Relaxed surfaces of Sr2ZnF2 (I4/mmm)

Miller indices refer to the conventional cell with roughly a = 4.2 Å, c = 13.6 Å. A slab's termination, or an adsorbate's site, needn't be the most stable one. Unless it was free, the lattice is the bulk crystal's, which may come from another functional.

A (103) slab (8 F, 8 Sr and 4 Zn atoms), relaxed in r2SCAN with the first 10 atoms held:
20
Lattice="4.0256 0 0 -2.0128 9.256 0 0 0 26.1208" pbc="T T F"
F 0 3.867 10.761
Sr 0 1.459 11.356
Zn 0 7.832 11.53
Sr 2.013 4.948 11.705
F 2.013 2.541 12.3
F 0 1.197 13.821
Sr 2.013 8.045 14.416
Zn 0 5.162 14.591
Sr 2.013 2.278 14.765
F 0 9.127 15.36
F 0 6.431 7.698
Sr 0 4.069 8.37
Sr 2.013 7.542 8.603
Zn 2.013 1.174 8.677
F 2.013 5.123 9.18
F 2.013 7.87 16.94
Zn 0 2.564 17.443
Sr 2.013 5.451 17.517
Sr 0 8.925 17.751
F 0 6.562 18.422

A (102) slab (24 F, 24 Sr and 12 Zn atoms), relaxed in r2SCAN with the first 26 atoms held:
60
Lattice="8.123 0 0 4.0467 16.1064 0 0 0 25.8566" pbc="T T F"
F 2.027 7.05 11.18
F 6.088 7.05 11.18
Zn 6.085 11.072 11.183
Zn 10.146 11.072 11.183
F 6.082 15.093 11.187
F 10.143 15.093 11.187
Sr 4.05 13.86 11.898
Sr 8.112 13.86 11.898
Sr 2.034 1.236 12.212
Sr 6.096 1.236 12.212
F 0.003 0.003 12.924
F 4.065 0.003 12.924
Zn 4.062 4.025 12.927
Zn 8.123 4.025 12.927
F 4.058 8.046 12.93
F 8.12 8.046 12.93
Sr 2.027 6.813 13.641
Sr 6.089 6.813 13.641
Sr 4.058 10.295 13.956
Sr 8.119 10.295 13.956
F 2.035 0.999 14.673
F 6.097 0.999 14.673
F 6.088 9.063 14.667
F 10.15 9.063 14.667
Zn 6.085 13.084 14.67
Zn 10.146 13.084 14.67
F 6.082 13.142 7.726
F 10.143 13.142 7.726
Sr 4.051 12.002 8.503
Sr 8.113 12.002 8.503
Sr 6.081 15.422 8.805
Sr 10.142 15.422 8.805
F 4.052 14.242 9.379
F 8.113 14.242 9.379
F 4.059 5.995 9.495
F 8.121 5.995 9.495
Zn 4.063 1.984 9.638
Zn 8.124 1.984 9.638
Sr 2.029 4.79 10.105
Sr 6.091 4.79 10.105
Sr 4.058 8.227 10.514
Sr 8.12 8.227 10.514
Sr 4.051 15.936 15.382
Sr 8.113 15.936 15.382
Sr 2.033 3.196 15.797
Sr 6.094 3.196 15.797
Zn 4.06 5.868 16
Zn 8.122 5.868 16
F 4.064 2.046 16.416
F 8.125 2.046 16.416
F 4.057 9.641 16.543
F 8.118 9.641 16.543
Zn 6.084 13.86 16.908
Zn 10.145 13.86 16.908
Sr 6.088 8.399 16.994
Sr 10.149 8.399 16.994
Sr 4.054 11.594 17.903
Sr 8.116 11.594 17.903
F 6.086 10.317 18.505
F 10.147 10.317 18.505

A (105) slab (24 F, 24 Sr and 12 Zn atoms, net moment 0.9 μB), relaxed in r2SCAN with the first 22 atoms held:
60
Lattice="4.0256 0 0 0 24.6494 0 0 0 29.191" pbc="T T F"
Zn 0 3.349 12.297
Zn 2.013 15.673 12.297
Sr 2.013 0.507 12.842
Sr 0 12.831 12.842
F 0 10.352 12.867
F 2.013 22.677 12.867
F 2.013 12.018 14.026
F 0 24.343 14.026
Sr 2.013 9.539 14.05
Sr 0 21.864 14.05
Zn 0 6.697 14.596
Zn 2.013 19.022 14.596
Sr 2.013 3.855 15.141
Sr 0 16.18 15.141
F 2.013 1.376 15.165
F 0 13.701 15.165
Sr 0 0.563 16.349
F 0 3.042 16.324
Sr 2.013 12.888 16.349
F 2.013 15.367 16.324
Zn 0 10.046 16.894
Zn 2.013 22.37 16.894
F 0 3.592 8.155
Zn 0 23.674 8.244
Sr 0 5.956 8.312
F 2.013 16.002 8.304
Sr 2.013 18.377 8.28
Sr 2.013 2.649 9.197
F 2.013 5.224 9.381
F 0 17.72 9.356
Sr 0 15.189 9.495
Zn 2.013 12.465 10.23
Zn 0 0.235 10.328
F 0 7.047 10.445
F 2.013 19.46 10.401
Sr 2.013 21.988 10.548
Sr 0 9.579 10.574
F 2.013 8.698 11.644
F 0 21.066 11.631
Sr 2.013 6.2 11.763
Sr 0 18.602 11.761
Sr 2.013 7.194 17.428
Sr 0 19.442 17.43
F 2.013 4.696 17.547
F 0 16.977 17.56
Sr 0 3.816 18.617
Sr 2.013 16.056 18.643
F 0 6.347 18.746
F 2.013 18.583 18.79
Zn 0 13.16 18.863
Zn 2.013 0.929 18.961
Sr 0 22.854 19.696
F 2.013 8.17 19.81
F 0 20.323 19.835
Sr 2.013 10.745 19.994
Sr 0 7.438 20.879
Zn 0 14.37 20.947
Sr 2.013 19.667 20.911
F 2.013 22.042 20.887
F 0 9.802 21.036
